Relaxed structures from a DFT study of an interstitial N2 molecule in amorphous In-Ga-Zn oxide (In:Ga:Zn = 2:2:1)

They can include metastable forms and reference structures, such as a clean host or a free molecule. Learned potentials proposed many of the starting structures, and made any amorphous part.

A periodic cell (Ga28In28N2O98Zn14), relaxed in r2SCAN:
170
Lattice="12.8194 0 0 0 12.8194 0 0 0 12.8194" pbc="T T T"
Zn 3.661 11.794 0.104
O 4.992 2.521 0.33
O 10.78 2.113 0.593
Ga 11.986 5.169 0.644
O 3.476 9.857 0.589
O 0.464 6.515 0.682
In 1.403 9.777 0.676
O 10.627 6.464 0.787
O 7.867 7.69 0.848
O 5.348 12.632 0.755
O 12.247 9.37 0.868
Zn 9.026 9.428 1.02
O 8.32 4.162 1.096
In 0.373 0.124 1.193
O 2.503 4.07 1.159
Ga 6.632 11.338 1.173
In 2.528 6.23 1.318
O 11.297 11.896 1.394
In 9.491 0.247 1.556
Ga 11.688 7.762 1.603
O 2.156 11.851 1.639
In 8.832 6.039 1.806
O 7.006 1.549 1.927
O 3.142 1.592 1.892
O 8.357 11.297 1.911
Ga 5.138 1.375 2.011
O 11.88 4.306 2.217
O 4.893 7.622 2.238
O 2.149 8.326 2.169
O 5.784 10.127 2.171
Zn 6.688 8.367 2.329
Ga 4.058 9.262 2.284
O 10.261 8.795 2.411
Ga 11.365 2.543 2.46
O 0.073 1.5 2.649
Ga 3.134 3.434 2.805
In 7.264 3.376 2.837
Zn 11.35 10.484 2.832
Ga 2.847 0.068 2.991
O 9.847 1.568 3.028
O 5.044 3.014 3.209
O 3.38 5.437 3.187
O 7.062 5.589 3.203
O 12.43 7.269 3.29
O 4.64 0.112 3.442
Zn 5.24 6.217 3.51
Ga 1.005 8.425 3.647
O 9.807 6.088 3.654
O 0.308 10.129 3.782
O 7.804 8.843 3.865
Zn 8.267 10.761 3.855
O 3.805 10.077 4.026
In 11.882 5.25 4.152
O 2.553 2.614 4.403
O 11.57 3.001 4.44
O 8.601 3.744 4.36
In 9.841 8.092 4.399
O 10.139 10.725 4.388
O 1.81 12.753 4.454
In 0.444 1.622 4.745
O 6.873 11.75 4.675
Ga 2.543 5.979 4.772
Ga 5.066 11.352 4.828
O 1.048 4.98 4.941
Ga 8.186 5.505 4.856
O 2.22 7.803 4.892
In 4.781 1.855 4.995
In 9.729 2.171 5.056
Ga 0.739 11.396 5.066
O 5.173 7.31 5.187
O 12.174 12.624 5.284
Ga 3.925 8.727 5.376
O 6.85 1.851 5.53
O 9.228 0.299 5.835
O 8.504 7.06 5.794
Ga 10.582 11.869 5.786
In 6.993 8.523 5.864
Ga 7.35 0.133 5.968
O 11.123 8.411 6.01
O 4.631 12.767 5.962
O 6.837 4.859 6.06
O 3.601 5.181 6.055
O 11.218 5.485 6.098
O 5.324 9.867 6.151
In 2.181 3.577 6.339
O 1.34 10.672 6.64
O 0.286 2.641 6.65
Zn 7.51 3.255 6.77
O 8.357 9.893 6.757
O 3.99 2.463 6.853
Zn 11.546 3.81 6.948
O 9.636 3.072 7.006
In 5.338 5.9 6.957
O 3.272 8.531 7.122
Ga 10.049 9.356 7.196
O 10.976 10.947 7.344
O 1.95 0.576 7.445
N 1.289 6.335 7.38
Ga 3.81 0.565 7.457
In 11.56 6.898 7.523
Ga 1.582 9.065 7.524
O 6.981 12.574 7.707
O 6.37 7.564 7.8
N 2.237 6.277 7.928
Zn 0.31 1.418 8.275
Zn 7.812 10.921 8.331
Ga 1.824 11.7 8.257
O 11.217 0.911 8.37
O 2.205 3.85 8.447
O 0.137 8.289 8.391
In 4.858 9.085 8.368
O 9.917 7.973 8.473
O 3.719 11.771 8.556
O 7.262 2.768 8.66
O 11.953 4.944 8.718
In 9.578 2.06 8.818
Zn 8.027 7.162 8.831
In 4.094 3.187 8.945
O 4.758 1.251 9.022
O 5.352 4.882 8.952
Ga 6.768 0.949 9.109
O 1.927 9.993 9.129
O 6.351 10.098 9.322
In 11.249 11.856 9.27
O 8.577 5.314 9.44
O 0.54 12.361 9.444
Ga 0.753 4.267 9.546
O 9.325 10.709 9.597
O 8.501 0.627 9.79
O 3.978 7.747 9.786
O 0.31 2.534 9.939
Ga 7.052 4.355 9.874
Ga 0.559 9.215 10.052
Ga 4.309 12.444 10.191
In 10.549 5.231 10.332
O 1.514 5.62 10.505
In 3.641 5.817 10.53
In 10.071 8.788 10.538
O 11.847 10.058 10.512
O 10.05 3.088 10.634
O 6.111 12.808 10.643
O 8.223 7.844 10.691
O 11.394 7.1 10.791
O 3.831 3.73 11.042
Zn 1.269 0.031 11.119
Ga 6.121 10.218 11.114
O 4.323 10.793 11.161
In 8.896 11.979 11.249
O 7.09 3.074 11.349
O 11.001 12.573 11.368
O 3.179 0.42 11.512
O 6.34 5.65 11.454
Zn 0.404 6.82 11.518
In 11.89 2.229 11.574
O 1.434 8.604 11.569
In 3.674 8.649 11.641
O 11.935 4.405 11.839
Ga 7.016 7.312 11.949
O 5.769 8.631 11.983
In 6.407 1.202 12.292
Zn 5.549 4.12 12.257
O 9.886 10.118 12.291
O 7.298 10.965 12.28
In 8.969 2.875 12.447
O 3.551 6.676 12.44
Ga 11.574 10.945 12.368
O 0.581 11.463 12.409
O 0.884 1.504 12.476
O 8.457 0.775 12.619
In 2.86 2.448 12.615

A periodic cell (Ga28In28N2O98Zn14), relaxed in HSE06:
170
Lattice="12.8194 0 0 0 12.8194 0 0 0 12.8194" pbc="T T T"
Zn 3.664 11.802 0.113
O 4.983 2.516 0.31
O 10.801 2.131 0.572
O 3.46 9.855 0.59
Ga 11.982 5.19 0.666
O 0.475 6.509 0.687
In 1.399 9.762 0.66
O 10.637 6.482 0.819
O 7.872 7.673 0.847
O 5.356 12.636 0.763
O 12.257 9.363 0.885
Zn 9.05 9.408 1.035
O 8.352 4.154 1.089
In 0.373 0.121 1.184
O 2.516 4.068 1.156
Ga 6.64 11.342 1.157
In 2.517 6.223 1.325
O 11.306 11.89 1.399
In 9.517 0.228 1.549
Ga 11.693 7.773 1.636
O 2.156 11.871 1.636
In 8.836 6.026 1.797
O 3.142 1.599 1.887
O 6.983 1.577 1.902
O 8.356 11.303 1.904
Ga 5.126 1.382 2.011
O 5.789 10.117 2.127
O 11.887 4.305 2.223
O 2.15 8.332 2.169
O 4.895 7.628 2.252
Zn 6.689 8.368 2.32
Ga 4.064 9.264 2.28
Ga 11.369 2.541 2.446
O 10.274 8.801 2.446
O 0.06 1.483 2.643
Ga 3.135 3.431 2.805
In 7.261 3.381 2.808
Zn 11.358 10.492 2.865
Ga 2.845 0.082 2.991
O 9.851 1.567 3
O 5.036 3.011 3.219
O 3.37 5.439 3.181
O 7.057 5.57 3.184
O 12.454 7.262 3.297
O 4.632 0.138 3.45
Zn 5.235 6.213 3.504
O 9.799 6.074 3.643
Ga 1.021 8.429 3.651
O 0.314 10.124 3.811
O 7.803 8.843 3.868
Zn 8.26 10.765 3.854
O 3.838 10.065 4.031
In 11.901 5.246 4.149
O 8.579 3.719 4.343
O 2.527 2.619 4.39
O 11.565 2.996 4.429
In 9.816 8.062 4.399
O 10.129 10.769 4.389
O 1.796 12.76 4.441
In 0.437 1.624 4.736
O 6.865 11.747 4.695
Ga 8.171 5.483 4.832
Ga 2.551 5.975 4.773
O 1.055 4.985 4.939
O 2.24 7.799 4.887
Ga 5.069 11.336 4.872
In 4.783 1.835 4.995
In 9.73 2.174 5.032
Ga 0.744 11.406 5.078
O 5.18 7.292 5.195
O 12.181 12.631 5.299
Ga 3.939 8.711 5.378
O 6.83 1.837 5.551
O 9.229 0.318 5.817
O 8.482 7.037 5.766
Ga 10.582 11.889 5.79
In 6.992 8.504 5.859
Ga 7.359 0.134 5.976
O 11.084 8.416 5.997
O 4.603 12.755 5.973
O 6.848 4.837 6.052
O 3.603 5.178 6.056
O 11.247 5.507 6.085
O 5.338 9.839 6.154
In 2.179 3.572 6.324
O 0.284 2.65 6.632
O 1.338 10.687 6.652
O 3.973 2.459 6.832
Zn 7.525 3.238 6.771
O 8.335 9.861 6.773
Zn 11.536 3.822 6.935
In 5.356 5.859 6.942
O 9.652 3.045 7.001
O 3.282 8.546 7.127
Ga 10.035 9.364 7.194
O 10.945 10.958 7.348
N 1.316 6.34 7.383
O 1.931 0.588 7.45
Ga 3.791 0.582 7.465
In 11.564 6.92 7.503
Ga 1.598 9.087 7.53
O 7.005 12.581 7.718
O 6.375 7.522 7.792
N 2.256 6.296 7.931
Zn 0.289 1.425 8.269
Zn 7.789 10.904 8.338
Ga 1.811 11.719 8.269
O 11.204 0.899 8.394
O 2.209 3.854 8.429
O 0.153 8.289 8.372
In 4.883 8.996 8.379
O 9.933 7.973 8.464
O 3.685 11.828 8.59
O 7.305 2.76 8.667
O 11.951 4.967 8.705
In 9.582 2.054 8.832
Zn 8.047 7.146 8.831
In 4.092 3.204 8.934
O 5.389 4.847 8.927
O 4.768 1.285 9.009
Ga 6.772 0.956 9.116
O 1.919 10.006 9.132
O 6.312 10.088 9.318
In 11.241 11.847 9.281
O 8.591 5.306 9.449
Ga 0.753 4.282 9.507
O 0.524 12.36 9.454
O 9.314 10.702 9.603
O 8.499 0.634 9.812
O 3.977 7.721 9.814
O 0.297 2.565 9.93
Ga 7.067 4.344 9.872
Ga 0.557 9.215 10.042
Ga 4.303 12.469 10.209
In 10.555 5.238 10.315
O 1.493 5.621 10.496
In 10.066 8.786 10.535
O 11.843 10.042 10.504
O 10.068 3.097 10.637
In 3.592 5.819 10.569
O 6.093 0.03 10.653
O 8.225 7.843 10.683
O 11.373 7.098 10.796
O 3.819 3.75 11.032
Zn 1.256 0.025 11.129
Ga 6.108 10.226 11.11
O 4.324 10.809 11.177
In 8.896 11.977 11.246
O 7.106 3.07 11.355
O 10.977 12.515 11.374
O 3.165 0.432 11.519
O 6.36 5.646 11.455
Zn 0.385 6.819 11.524
In 11.929 2.318 11.593
O 1.434 8.602 11.557
In 3.681 8.652 11.653
O 11.919 4.45 11.853
Ga 7.022 7.311 11.939
O 5.774 8.631 11.966
Zn 5.548 4.113 12.229
In 6.424 1.207 12.314
O 9.891 10.08 12.296
O 7.293 10.987 12.256
In 8.984 2.862 12.439
Ga 11.565 10.929 12.366
O 0.572 11.453 12.42
O 0.882 1.513 12.477
O 3.534 6.689 12.457
O 8.471 0.775 12.637
In 2.866 2.445 12.622
